Relaxed structures from a DFT study of one Co atom on free-standing monolayer 1H-WSe2 with O in place of one Se of the upper face

They can include metastable forms and reference structures, such as a clean host or a free molecule. Learned potentials proposed many of the starting structures, and made any amorphous part.

A slab (CoOSe53W27, net moment 3 μB), relaxed in r2SCAN+rVV10:
82
Lattice="14.8463 8.5715 0 -14.8463 8.5715 0 0 0 17" pbc="T T F"
Se -0.001 17.125 6.295
Se -1.663 2.845 6.46
Se 1.661 2.845 6.46
Se -6.601 5.715 6.51
Se -3.303 5.707 6.504
Se -0.001 5.714 6.487
Se 3.301 5.708 6.504
Se 6.599 5.715 6.51
Se 9.9 5.714 6.498
Se -11.55 8.579 6.466
Se -8.251 8.576 6.507
Se -4.949 8.571 6.515
Se -1.652 8.566 6.512
Se 1.65 8.566 6.512
Se 4.947 8.571 6.515
Se 8.249 8.576 6.507
Se 11.548 8.579 6.466
Se -9.891 11.429 6.497
Se -6.591 11.429 6.514
Se -3.286 11.431 6.515
Se -0.001 11.412 6.503
Se 3.283 11.431 6.515
Se 6.589 11.429 6.514
Se 9.888 11.429 6.497
Se -1.628 14.281 6.491
Se 1.625 14.281 6.491
Se 4.944 14.286 6.498
W 1.565 0.903 8.069
W -0.001 3.783 8.126
W -11.564 6.684 8.148
W 11.562 6.684 8.147
W 13.278 9.475 8.069
W -0.001 15.349 8.098
W -3.294 3.787 8.155
W 3.292 3.787 8.155
W 6.598 3.808 8.173
W -8.257 6.67 8.17
W -4.947 6.661 8.176
W -1.648 6.651 8.167
W 1.645 6.651 8.167
W 4.945 6.661 8.176
W 8.255 6.67 8.17
W -9.921 9.527 8.158
W -6.602 9.523 8.178
W -3.298 9.522 8.18
W -0.001 9.515 8.179
W 3.295 9.522 8.18
W 6.6 9.523 8.178
W 9.918 9.527 8.158
W -4.938 12.39 8.175
W -1.618 12.383 8.165
W 1.615 12.383 8.165
W 4.936 12.39 8.175
W 8.246 12.38 8.173
O -0.001 0.034 9.156
Se -4.937 2.849 9.831
Se -1.611 2.775 9.785
Se 1.608 2.775 9.785
Se 4.935 2.849 9.831
Se -9.917 5.732 9.829
Se -6.605 5.715 9.838
Se -3.291 5.686 9.831
Se -0.001 5.672 9.819
Se 3.289 5.686 9.831
Se 6.602 5.715 9.838
Se 9.915 5.732 9.828
Se -11.645 8.586 9.801
Se -8.274 8.576 9.834
Se -4.951 8.568 9.844
Se -1.65 8.554 9.84
Se 1.648 8.554 9.84
Se 4.948 8.568 9.844
Se 8.271 8.576 9.834
Se 11.642 8.586 9.801
Se -6.593 11.433 9.839
Se -3.281 11.442 9.837
Se 3.279 11.442 9.837
Se 6.591 11.433 9.84
Se -0.001 11.423 9.853
Se -1.658 14.345 9.867
Se 1.655 14.345 9.867
Co -0.001 15.888 10.705

A slab (CoOSe53W27, net moment 3 μB), relaxed in r2SCAN+rVV10:
82
Lattice="14.8463 8.5715 0 -14.8463 8.5715 0 0 0 17" pbc="T T F"
Se 0 17.087 6.616
Se -6.594 5.712 6.84
Se 6.592 5.712 6.84
Se -11.543 8.584 6.787
Se -8.261 8.574 6.839
Se -4.951 8.562 6.847
Se 4.948 8.562 6.848
Se 8.259 8.574 6.839
Se 11.541 8.584 6.787
Se -6.602 11.42 6.833
Se -3.299 11.409 6.827
Se -0.001 11.396 6.824
Se 3.297 11.409 6.828
Se 6.6 11.42 6.833
Se -1.648 14.249 6.773
Se 1.646 14.248 6.773
Se -4.957 14.275 6.806
Se 4.955 14.274 6.806
Se -4.938 2.86 6.852
Se 4.936 2.86 6.851
Se -3.286 5.701 6.883
Se -0.001 5.697 6.911
Se 3.284 5.701 6.883
Se -1.649 8.547 6.87
Se 1.647 8.547 6.87
Se -1.608 2.862 6.956
Se 1.604 2.862 6.955
W -13.313 9.38 8.411
W 13.313 9.38 8.411
W -3.287 15.237 8.444
W 3.285 15.236 8.444
W -0.001 15.272 8.383
W -3.322 3.8 8.547
W 3.319 3.8 8.546
W -8.262 6.661 8.492
W -4.958 6.667 8.521
W 4.955 6.666 8.521
W 8.26 6.661 8.492
W -9.922 9.52 8.503
W -6.607 9.52 8.505
W -3.305 9.524 8.514
W -0.001 9.522 8.522
W 3.303 9.524 8.515
W 6.604 9.52 8.505
W 9.92 9.52 8.503
W -8.241 12.377 8.505
W -4.943 12.38 8.487
W -1.642 12.377 8.478
W 1.64 12.377 8.478
W 4.94 12.38 8.487
W 8.239 12.377 8.505
W -1.645 6.664 8.561
W 1.642 6.664 8.561
W -0.002 3.868 8.681
O 0 17.014 9.496
Se -11.633 8.546 10.127
Se 11.632 8.547 10.127
Se -4.916 14.293 10.14
Se -1.61 14.33 10.103
Se 1.608 14.33 10.103
Se 4.914 14.293 10.14
Se -6.622 5.712 10.171
Se -3.328 5.725 10.206
Se 3.325 5.723 10.206
Se 6.62 5.711 10.171
Se -8.271 8.562 10.162
Se -4.962 8.578 10.179
Se -1.66 8.595 10.197
Se 1.657 8.594 10.197
Se 4.96 8.577 10.179
Se 8.269 8.562 10.163
Se -9.865 11.409 10.183
Se -6.585 11.43 10.164
Se -3.291 11.448 10.16
Se -0.001 11.448 10.162
Se 3.289 11.448 10.16
Se 6.583 11.43 10.164
Se 9.862 11.409 10.184
Co -0.006 1.692 10.311
Se -0.001 5.78 10.284
Se -1.787 2.945 10.384
Se 1.783 2.937 10.378

A slab (CoOSe53W27, net moment 3 μB), relaxed in r2SCAN+rVV10:
82
Lattice="14.8463 8.5715 0 -14.8463 8.5715 0 0 0 17" pbc="T T F"
Se 0.003 0.001 6.236
Se -1.66 2.84 6.429
Se 1.664 2.85 6.413
Se -0.001 5.721 6.44
Se -11.548 8.587 6.414
Se 1.621 14.288 6.433
Se 4.95 14.28 6.441
Se 4.961 2.864 6.454
Se -6.598 5.713 6.465
Se -3.301 5.702 6.465
Se 3.302 5.712 6.458
Se 6.606 5.719 6.484
Se -8.251 8.573 6.457
Se -4.946 8.57 6.477
Se -1.657 8.573 6.473
Se 1.651 8.575 6.465
Se 4.954 8.575 6.48
Se 8.258 8.568 6.489
Se 11.559 8.561 6.491
Se -6.593 11.43 6.482
Se -3.298 11.431 6.484
Se -0.011 11.431 6.469
Se 3.286 11.434 6.468
Se 6.596 11.419 6.475
Se 9.893 11.42 6.47
Se -4.936 14.288 6.512
Se -1.665 14.303 6.504
W -1.516 0.907 8.05
W 1.564 0.905 8.023
W -6.602 3.813 8.133
W -3.29 3.787 8.124
W 0.007 3.795 8.081
W 3.293 3.791 8.11
W 6.595 3.806 8.142
W -11.56 6.68 8.082
W -8.26 6.667 8.12
W -4.947 6.658 8.135
W -1.647 6.654 8.124
W 1.646 6.657 8.12
W 4.937 6.663 8.137
W -9.918 9.528 8.11
W -6.608 9.514 8.136
W -3.301 9.525 8.149
W 0.001 9.521 8.133
W 3.294 9.53 8.137
W 9.905 9.529 8.147
W -1.652 12.371 8.145
W 1.63 12.402 8.126
W 4.939 12.39 8.127
W 0.02 15.386 8.051
W 8.248 6.674 8.162
W 11.532 6.682 8.176
W 6.604 9.521 8.152
W -4.942 12.364 8.16
O 0.032 0.023 9.086
Se 1.617 2.779 9.739
Se -11.633 8.583 9.739
Se -1.59 2.8 9.752
Se 4.928 2.845 9.788
Se -4.946 2.869 9.799
Se -9.927 5.734 9.776
Se -6.61 5.719 9.795
Se -3.288 5.692 9.793
Se 0.004 5.681 9.774
Se 3.281 5.688 9.788
Se 6.575 5.712 9.809
Se -8.281 8.568 9.788
Se -4.955 8.56 9.804
Se -1.644 8.556 9.798
Se 1.648 8.56 9.795
Se 4.94 8.571 9.806
Se 8.266 8.579 9.827
Se 11.662 8.708 9.842
Se -6.613 11.405 9.809
Se -3.286 11.43 9.827
Se 0.008 11.425 9.8
Se 6.589 11.44 9.8
Se 3.283 11.451 9.794
Se -1.497 14.313 9.831
Se 1.622 14.369 9.753
Se -5.042 14.218 9.903
Co 11.531 6.695 10.764

A slab (CoOSe53W27, net moment 1 μB), relaxed in r2SCAN+rVV10:
82
Lattice="14.8463 8.5715 0 -14.8463 8.5715 0 0 0 17" pbc="T T F"
Se -0.001 0.01 6.253
Se -1.651 2.86 6.447
Se 1.649 2.86 6.447
Se -11.557 8.608 6.437
Se 11.555 8.608 6.437
Se -1.644 14.285 6.418
Se 1.642 14.285 6.418
Se -4.962 2.872 6.461
Se 4.959 2.872 6.461
Se -9.899 5.727 6.456
Se -6.603 5.728 6.476
Se -3.304 5.717 6.473
Se -0.001 5.72 6.471
Se 3.302 5.717 6.473
Se 6.601 5.728 6.477
Se 9.897 5.728 6.456
Se -8.254 8.589 6.473
Se -4.951 8.581 6.481
Se -1.652 8.574 6.48
Se 1.65 8.574 6.48
Se 4.949 8.581 6.481
Se 8.252 8.589 6.473
Se -6.595 11.439 6.475
Se -3.297 11.436 6.47
Se -0.001 11.428 6.462
Se 3.295 11.436 6.47
Se 6.593 11.439 6.475
W -1.553 0.911 8.047
W 1.551 0.911 8.047
W -0.001 15.327 8.021
W -6.603 3.821 8.139
W -3.301 3.794 8.113
W -0.001 3.8 8.129
W 3.299 3.794 8.113
W 6.601 3.821 8.139
W -11.573 6.691 8.095
W -8.262 6.682 8.134
W -4.95 6.673 8.143
W -1.651 6.663 8.141
W 1.649 6.663 8.141
W 4.947 6.673 8.143
W 8.26 6.682 8.134
W 11.571 6.691 8.095
W -9.918 9.546 8.125
W -6.604 9.535 8.143
W -3.298 9.537 8.143
W -0.001 9.533 8.14
W 3.296 9.537 8.143
W 6.602 9.535 8.143
W 9.915 9.546 8.125
W -4.94 12.4 8.133
W -1.638 12.407 8.119
W 1.636 12.407 8.119
W 4.938 12.4 8.133
O -0.001 17.109 9.097
Se -1.596 14.368 9.749
Se 1.594 14.368 9.749
Se -1.6 2.8 9.826
Se 1.597 2.799 9.826
Se -4.942 2.864 9.8
Se 4.939 2.864 9.8
Se -9.934 5.745 9.785
Se -6.611 5.728 9.803
Se -3.296 5.694 9.799
Se -0.001 5.705 9.802
Se 3.294 5.694 9.799
Se 6.608 5.728 9.803
Se 9.932 5.745 9.785
Se -11.642 8.588 9.762
Se -8.276 8.587 9.8
Se -4.95 8.581 9.809
Se -1.65 8.575 9.806
Se 1.648 8.575 9.806
Se 4.948 8.581 9.809
Se 8.273 8.587 9.8
Se 11.64 8.588 9.762
Se -6.591 11.446 9.804
Se 6.589 11.446 9.804
Se -3.284 11.459 9.797
Se -0.001 11.455 9.793
Se 3.281 11.459 9.797
Co -0.003 1.062 10.747

A slab (CoOSe53W27, net moment 3 μB), relaxed in r2SCAN+rVV10:
82
Lattice="14.8463 8.5715 0 -14.8463 8.5715 0 0 0 17" pbc="T T F"
Co -0.042 15.198 6.271
Se 0.017 0.148 7.001
Se -1.76 14.195 7.225
Se 1.744 14.219 7.239
Se -1.671 2.868 7.33
Se 1.676 2.873 7.329
Se -11.533 8.604 7.302
Se 11.542 8.593 7.302
Se -0.002 11.399 7.343
Se -4.957 2.866 7.374
Se 4.961 2.872 7.374
Se -9.869 5.715 7.355
Se -6.593 5.715 7.394
Se -3.303 5.713 7.389
Se 0 5.722 7.368
Se 3.303 5.716 7.39
Se 6.591 5.718 7.395
Se 9.863 5.711 7.357
Se -8.242 8.576 7.384
Se -4.953 8.564 7.401
Se -1.657 8.559 7.39
Se 1.655 8.562 7.391
Se 4.951 8.567 7.401
Se 8.244 8.575 7.383
Se -6.602 11.425 7.39
Se -3.312 11.401 7.374
Se 3.304 11.407 7.374
Se 6.599 11.426 7.391
W -0.034 15.372 8.838
W -13.277 9.472 8.905
W 13.293 9.464 8.903
W -3.294 3.791 9.036
W 0.002 3.787 8.996
W 3.297 3.795 9.037
W -11.549 6.709 8.97
W -8.254 6.67 9.047
W 8.251 6.67 9.049
W 11.555 6.688 8.969
W -9.919 9.533 9.023
W -0.003 9.522 9.043
W 9.923 9.527 9.021
W -4.942 12.387 9.039
W -1.631 12.371 9.005
W 1.62 12.372 9.007
W 4.936 12.392 9.037
W -6.598 3.809 9.055
W 6.598 3.811 9.057
W -4.947 6.659 9.065
W -1.647 6.652 9.052
W 1.645 6.653 9.052
W 4.945 6.663 9.066
W -6.603 9.524 9.061
W -3.3 9.519 9.059
W 3.298 9.525 9.059
W 6.603 9.525 9.06
O 0.005 17.123 9.9
Se -1.604 2.756 10.645
Se 1.608 2.76 10.647
Se -11.648 8.581 10.636
Se 11.657 8.574 10.632
Se -1.575 14.372 10.584
Se 1.561 14.392 10.568
Se -9.946 5.741 10.684
Se -6.609 5.713 10.723
Se -3.287 5.685 10.719
Se 0 5.667 10.701
Se 3.287 5.688 10.72
Se 6.607 5.716 10.725
Se -8.281 8.577 10.71
Se -4.951 8.57 10.729
Se -1.644 8.563 10.718
Se 1.642 8.566 10.717
Se 4.949 8.575 10.729
Se 8.283 8.578 10.709
Se -9.912 11.417 10.709
Se -6.588 11.438 10.719
Se -0.002 11.449 10.692
Se 6.585 11.44 10.715
Se 9.914 11.412 10.706
Se -3.278 11.454 10.701
Se 3.272 11.461 10.7
Se -4.905 14.309 10.684

A slab (CoOSe53W27, net moment 3 μB), relaxed in r2SCAN+rVV10:
82
Lattice="14.8463 8.5715 0 -14.8463 8.5715 0 0 0 17" pbc="T T F"
Se -0.001 0.041 6.604
Se -4.948 2.864 6.805
Se -1.663 2.868 6.779
Se 1.66 2.868 6.779
Se 4.945 2.864 6.804
Se -6.596 5.715 6.812
Se -3.295 5.722 6.817
Se -0.001 5.739 6.813
Se 3.292 5.722 6.816
Se 6.594 5.715 6.812
Se -11.56 8.576 6.81
Se -8.259 8.576 6.818
Se -4.951 8.571 6.841
Se 4.948 8.571 6.841
Se 8.256 8.576 6.818
Se 11.558 8.576 6.811
Se -6.601 11.429 6.835
Se -3.323 11.414 6.844
Se 3.321 11.414 6.843
Se 6.598 11.429 6.835
Se -4.939 14.282 6.848
Se 4.937 14.282 6.847
Se -1.642 8.595 6.874
Se 1.639 8.595 6.874
Se -0.002 11.456 7.018
Se -1.619 14.271 7.01
Se 1.617 14.271 7.009
W -1.562 0.95 8.41
W 1.56 0.95 8.409
W -0.001 3.809 8.447
W -6.585 3.813 8.482
W -3.294 3.805 8.471
W 3.292 3.805 8.471
W 6.582 3.813 8.482
W -11.509 6.717 8.526
W -8.236 6.669 8.484
W -4.95 6.652 8.488
W -1.656 6.658 8.499
W 1.653 6.658 8.499
W 4.947 6.652 8.488
W 8.233 6.669 8.484
W 11.506 6.717 8.527
W -9.919 9.543 8.477
W -6.618 9.519 8.495
W -3.328 9.52 8.534
W 3.325 9.52 8.534
W 6.616 9.519 8.495
W 9.917 9.543 8.477
W -4.964 12.365 8.525
W 4.961 12.365 8.525
W -0.001 15.547 8.54
W -0.001 9.496 8.571
W -1.807 12.283 8.651
W 1.804 12.283 8.65
O -0.001 0.152 9.511
Co -0.001 13.565 9.596
Se -1.615 2.82 10.115
Se 1.613 2.82 10.115
Se -4.933 2.864 10.146
Se 4.93 2.864 10.146
Se -0.001 5.684 10.146
Se -11.617 8.647 10.136
Se 11.614 8.647 10.137
Se -9.845 5.73 10.166
Se -6.593 5.71 10.154
Se -3.3 5.69 10.154
Se 3.297 5.69 10.154
Se 6.59 5.71 10.154
Se 9.842 5.73 10.167
Se -4.987 8.539 10.168
Se -1.677 8.53 10.198
Se 1.675 8.53 10.198
Se 4.984 8.539 10.168
Se -8.277 8.577 10.15
Se 8.275 8.577 10.15
Se -6.643 11.421 10.164
Se 6.64 11.422 10.164
Se -0.001 11.325 10.342
Se -3.428 11.357 10.28
Se 3.425 11.357 10.279
Se -1.921 14.361 10.396
Se 1.918 14.362 10.395

A slab (CoOSe53W27, net moment 3 μB), relaxed in r2SCAN+rVV10:
82
Lattice="14.8463 8.5715 0 -14.8463 8.5715 0 0 0 17" pbc="T T F"
Se 0.009 0.24 6.639
Se 1.665 3.167 6.721
Se 4.917 2.845 6.925
Se -1.687 2.964 6.866
Se -3.346 5.727 6.935
Se -0.039 5.838 6.901
Se 3.33 5.795 6.933
Se -11.689 8.537 6.943
Se -8.328 8.532 6.949
Se -1.711 8.574 6.948
Se 11.605 8.556 6.93
Se -3.41 11.328 6.912
Se 3.34 11.348 6.94
Se 9.893 11.402 6.946
Se 1.673 14.133 6.913
Se -4.971 14.228 6.938
Se 5.023 14.175 6.868
Se -6.615 5.675 6.962
Se 6.605 5.696 6.953
Se -5.029 8.528 6.952
Se 8.291 8.539 6.966
Se 1.656 8.585 6.953
Se 4.991 8.557 6.959
Se -0.036 11.344 6.965
Se -6.655 11.384 6.96
Se 6.622 11.37 6.973
Se -1.697 14.164 6.981
W 1.517 1.429 8.422
W -1.551 1.065 8.494
W -0.001 3.926 8.527
W 1.108 16.095 8.465
W -3.31 3.823 8.593
W 6.549 3.787 8.612
W 3.272 3.87 8.567
W -8.289 6.614 8.619
W -4.985 6.639 8.624
W 8.264 6.626 8.623
W -1.701 6.684 8.602
W 1.642 6.693 8.599
W 4.976 6.671 8.624
W -9.994 9.512 8.582
W -6.678 9.474 8.621
W -3.39 9.478 8.623
W -0.032 9.476 8.621
W 3.336 9.488 8.633
W 6.638 9.477 8.638
W 9.961 9.502 8.61
W -1.805 12.212 8.612
W 1.704 12.23 8.623
W -4.988 12.32 8.618
W 4.963 12.331 8.631
W 8.258 12.343 8.629
Co -0.088 14.169 8.582
W 3.469 15.031 8.586
W -3.335 15.203 8.59
O 0.072 0.36 9.515
Se -11.819 8.555 10.111
Se -1.606 2.887 10.22
Se 11.722 8.566 10.208
Se -1.679 14.194 10.199
Se 1.62 14.214 10.248
Se 4.871 2.831 10.25
Se 1.598 3.019 10.29
Se -6.618 5.681 10.29
Se -3.321 5.7 10.282
Se 3.3 5.74 10.266
Se 6.603 5.684 10.289
Se -0.032 5.764 10.252
Se -8.366 8.545 10.268
Se -5.031 8.527 10.297
Se 4.985 8.543 10.309
Se 8.32 8.536 10.287
Se -1.705 8.553 10.285
Se 1.645 8.557 10.286
Se -3.402 11.338 10.327
Se -6.663 11.389 10.278
Se -0.042 11.35 10.276
Se 3.329 11.359 10.324
Se 6.625 11.378 10.298
Se 9.932 11.398 10.279
Se -4.944 14.242 10.285
Se 4.988 14.207 10.361

A slab (CoOSe53W27, net moment 3 μB), relaxed in r2SCAN+rVV10:
82
Lattice="14.8463 8.5715 0 -14.8463 8.5715 0 0 0 17" pbc="T T F"
Se -0.001 0.181 6.63
Se -1.896 14.35 6.719
Se 1.893 14.35 6.719
Se -0.002 11.231 6.79
Se -11.522 8.652 6.924
Se 11.519 8.652 6.924
Se -3.436 11.338 6.892
Se 3.433 11.338 6.892
Se -4.958 2.879 7.012
Se -1.677 2.915 6.952
Se 1.674 2.915 6.952
Se 4.955 2.879 7.012
Se -9.823 5.71 6.972
Se -6.588 5.711 7.03
Se -3.317 5.713 7.02
Se -0.001 5.733 6.995
Se 3.314 5.713 7.02
Se 6.585 5.711 7.03
Se 9.821 5.71 6.972
Se -4.987 8.538 7.027
Se -1.687 8.525 6.992
Se 1.684 8.525 6.992
Se 4.984 8.538 7.027
Se -8.252 8.576 7.019
Se 8.249 8.576 7.019
Se -6.643 11.415 7.02
Se 6.64 11.415 7.02
Co -0.001 13.417 7.461
W -0.001 15.531 8.327
W -1.55 0.949 8.516
W 1.547 0.949 8.516
W -1.803 12.271 8.496
W 1.8 12.271 8.496
W -0.001 3.811 8.628
W -11.514 6.723 8.559
W 11.511 6.722 8.559
W -0.001 9.476 8.616
W -4.958 12.367 8.644
W 4.955 12.367 8.644
W -6.587 3.814 8.698
W -3.3 3.805 8.674
W 3.297 3.805 8.674
W 6.584 3.814 8.698
W -8.244 6.668 8.682
W -4.953 6.652 8.704
W -1.659 6.651 8.677
W 1.656 6.651 8.677
W 4.95 6.652 8.704
W 8.241 6.668 8.682
W -9.922 9.544 8.661
W -6.619 9.518 8.694
W -3.329 9.52 8.658
W 3.326 9.52 8.658
W 6.616 9.518 8.694
W 9.919 9.544 8.661
O -0.002 0.085 9.561
Se -1.568 14.352 10.047
Se 1.565 14.352 10.047
Se -0.001 11.464 10.139
Se -11.67 8.58 10.247
Se 11.667 8.58 10.247
Se -1.606 2.778 10.279
Se 1.604 2.778 10.279
Se -0.001 5.686 10.331
Se -8.29 8.575 10.349
Se -1.643 8.581 10.315
Se 1.64 8.581 10.315
Se 8.287 8.575 10.349
Se -6.594 11.437 10.345
Se -3.31 11.436 10.331
Se 3.308 11.437 10.331
Se 6.592 11.437 10.345
Se -4.895 14.306 10.291
Se 4.892 14.306 10.291
Se -4.929 2.848 10.354
Se 4.926 2.848 10.354
Se -6.611 5.715 10.37
Se -3.288 5.694 10.36
Se 3.285 5.694 10.36
Se 6.608 5.715 10.37
Se -4.954 8.572 10.354
Se 4.951 8.572 10.354

A slab (CoOSe53W27, net moment 3 μB), relaxed in r2SCAN+rVV10:
82
Lattice="14.8463 8.5715 0 -14.8463 8.5715 0 0 0 17" pbc="T T F"
Se 0.185 0.295 6.582
Se -2.01 13.895 6.615
Se 11.483 8.64 6.817
Se -1.656 2.976 6.899
Se 9.714 5.628 6.901
Se -4.967 2.89 7.004
Se 1.722 2.929 6.992
Se -9.867 5.715 7.047
Se 0.012 5.753 7.03
Se -11.473 8.59 7.007
Se 8.208 8.568 7.003
Se -3.384 11.309 7.012
Se 0.028 11.38 6.984
Se 3.314 11.428 7.042
Se 1.699 14.295 6.972
Se -6.599 5.718 7.069
Se -3.31 5.737 7.051
Se 3.305 5.729 7.063
Se 6.546 5.702 7.057
Se -4.973 8.54 7.079
Se -8.243 8.563 7.079
Se -1.657 8.557 7.055
Se 1.662 8.565 7.052
Se 4.941 8.571 7.058
Se -9.887 11.432 7.064
Se -6.649 11.379 7.058
Se 6.596 11.432 7.051
Co -1.396 15.926 7.131
W -1.53 1.029 8.426
W -3.435 15.139 8.437
W 1.634 0.96 8.568
W 0.003 3.807 8.642
W 9.907 9.522 8.616
W -1.664 12.31 8.582
W 0.193 15.463 8.571
W -3.276 3.792 8.666
W 3.312 3.82 8.724
W 6.588 3.804 8.735
W -4.952 6.65 8.744
W -11.534 6.679 8.685
W -8.246 6.661 8.742
W -1.644 6.657 8.716
W 1.653 6.668 8.724
W 4.936 6.676 8.737
W 8.234 6.655 8.675
W -9.897 9.532 8.731
W -3.316 9.489 8.731
W 0.006 9.522 8.701
W 3.299 9.53 8.719
W 6.601 9.522 8.707
W -4.987 12.373 8.669
W 1.631 12.405 8.659
W 4.95 12.39 8.717
W 8.255 12.375 8.713
W -6.608 9.504 8.752
O 0.057 0.085 9.516
Se 11.686 8.52 10.097
Se -1.591 14.373 10.05
Se -1.6 2.755 10.282
Se 1.614 2.792 10.317
Se -11.634 8.592 10.335
Se 8.305 8.572 10.327
Se 9.938 11.377 10.329
Se -3.286 11.458 10.326
Se -0.029 11.468 10.318
Se -4.918 14.298 10.308
Se 4.94 2.858 10.406
Se -6.596 5.687 10.405
Se -3.279 5.665 10.375
Se 0.002 5.673 10.362
Se 3.289 5.712 10.404
Se 6.611 5.729 10.384
Se -8.268 8.564 10.416
Se -4.948 8.554 10.418
Se -1.636 8.564 10.384
Se 1.645 8.581 10.385
Se 4.955 8.589 10.392
Se -6.59 11.434 10.391
Se 6.603 11.422 10.379
Se 3.264 11.459 10.357
Se 1.635 14.328 10.36
Se 4.929 14.293 10.386

A slab (CoOSe53W27, net moment 3 μB), relaxed in r2SCAN+rVV10:
82
Lattice="14.8463 8.5715 0 -14.8463 8.5715 0 0 0 17" pbc="T T F"
Se 11.419 8.523 6.687
Se -1.673 2.957 6.811
Se -6.594 5.733 6.794
Se -3.306 5.747 6.834
Se 6.57 5.699 6.837
Se -11.485 8.55 6.77
Se 4.904 8.541 6.827
Se 8.18 8.548 6.787
Se -8.225 8.585 6.819
Se -4.931 8.603 6.828
Se -6.596 11.443 6.834
Se 3.277 11.412 6.817
Se 6.571 11.413 6.789
Se 9.864 11.446 6.783
Se -4.947 14.28 6.838
Se 1.645 14.29 6.833
Se 4.964 14.268 6.797
Se -0.05 0.056 6.883
Se 4.929 2.859 6.86
Se -0.004 5.691 6.887
Se 3.266 5.672 6.877
Se -1.647 8.577 6.859
Se 1.625 8.55 6.863
Se -0.014 11.44 6.858
Se -3.278 11.459 6.853
Se -1.594 14.335 6.864
Se 1.619 2.79 6.973
W 9.83 9.516 8.433
W 12.921 9.614 8.38
W 8.217 12.387 8.449
W -3.35 3.825 8.472
W -11.503 6.662 8.476
W -8.236 6.662 8.467
W -4.963 6.691 8.483
W -1.653 6.674 8.53
W 1.634 6.654 8.547
W 4.927 6.651 8.514
W 8.226 6.667 8.482
W 11.546 6.717 8.482
W -9.878 9.5 8.498
W -6.582 9.538 8.494
W -3.293 9.548 8.515
W -0.008 9.534 8.526
W 3.284 9.519 8.502
W 6.563 9.513 8.469
W -8.247 12.374 8.51
W -4.946 12.387 8.508
W -1.641 12.429 8.526
W 1.661 12.38 8.501
W 4.942 12.363 8.466
W 0.085 15.294 8.526
W -0.046 3.843 8.623
W 3.3 3.78 8.556
W -13.04 9.341 8.559
Co -0.246 1.36 9.758
O -14.343 8.296 9.761
Se -6.608 5.707 10.135
Se 9.899 5.739 10.147
Se -8.214 8.556 10.149
Se 8.212 8.576 10.134
Se 11.464 8.602 10.135
Se 6.586 11.422 10.128
Se 9.833 11.42 10.11
Se 4.978 14.258 10.134
Se -3.345 5.728 10.157
Se 3.297 5.7 10.206
Se 6.597 5.713 10.168
Se -0.016 5.758 10.243
Se -11.423 8.488 10.23
Se -4.948 8.584 10.165
Se -1.661 8.589 10.191
Se 1.647 8.584 10.189
Se 4.936 8.569 10.161
Se -9.872 11.4 10.185
Se -6.591 11.433 10.173
Se 3.309 11.427 10.159
Se -3.291 11.463 10.183
Se 0.005 11.456 10.18
Se 1.704 14.279 10.17
Se -1.607 14.392 10.167
Se 1.675 2.788 10.264
Se -1.787 2.977 10.313

A slab (CoOSe53W27, net moment 3 μB), relaxed in r2SCAN+rVV10:
82
Lattice="14.8463 8.5715 0 -14.8463 8.5715 0 0 0 17" pbc="T T F"
Se -14.699 8.609 6.658
Se 1.761 2.873 6.846
Se -3.239 5.825 6.822
Se 7.989 8.437 6.794
Se 11.27 8.42 6.803
Se -11.371 8.528 6.766
Se -1.522 2.904 6.869
Se 6.521 5.638 6.898
Se -9.82 5.674 6.873
Se -6.517 5.66 6.905
Se 3.29 5.716 6.898
Se 0.044 5.788 6.871
Se -8.16 8.526 6.881
Se -4.9 8.581 6.918
Se -1.617 8.626 6.92
Se 1.637 8.612 6.907
Se 4.86 8.556 6.911
Se -9.853 11.392 6.873
Se -6.585 11.387 6.897
Se 3.304 11.446 6.897
Se 6.627 11.393 6.906
Se -3.27 11.463 6.917
Se 0.004 11.483 6.905
Se -5.051 14.213 6.889
Se 1.68 14.301 6.85
Se -1.626 14.376 6.897
Se 10.009 11.321 6.98
Co -0.652 1.284 8.4
W -13.007 9.422 8.413
W 3.352 3.784 8.541
W 0.111 3.901 8.526
W -11.477 6.677 8.498
W -9.829 9.475 8.529
W 11.88 10.101 8.521
W -3.409 15.167 8.542
W 0.092 15.405 8.462
W -3.167 4.079 8.564
W -8.177 6.629 8.552
W 4.906 6.639 8.577
W 8.124 6.603 8.569
W -4.879 6.662 8.576
W -1.61 6.703 8.575
W 1.654 6.7 8.573
W 9.508 9.208 8.556
W -6.564 9.501 8.572
W 6.514 9.474 8.575
W -3.265 9.56 8.585
W 0.017 9.584 8.581
W 3.261 9.552 8.58
W -8.247 12.319 8.566
W 8.293 12.328 8.566
W -4.967 12.352 8.574
W 1.665 12.431 8.553
W 4.977 12.363 8.558
W -1.623 12.465 8.566
O -14.558 8.611 9.443
Se 1.712 2.761 10.149
Se 10.016 11.313 10.136
Se -1.491 2.801 10.184
Se 6.525 5.63 10.247
Se -9.864 5.708 10.198
Se -6.537 5.663 10.225
Se 0.045 5.734 10.248
Se 3.28 5.677 10.234
Se -11.484 8.538 10.197
Se -8.204 8.526 10.224
Se -4.911 8.578 10.241
Se -1.614 8.619 10.246
Se 4.863 8.555 10.247
Se -9.882 11.365 10.219
Se -6.594 11.389 10.247
Se 6.62 11.407 10.229
Se -3.262 11.483 10.239
Se 0.015 11.512 10.234
Se 3.299 11.476 10.234
Se -5.028 14.233 10.237
Se 1.661 14.396 10.17
Se -1.576 14.468 10.163
Se -3.237 5.808 10.325
Se 8.01 8.44 10.342
Se 11.322 8.438 10.26
Se 1.638 8.604 10.253
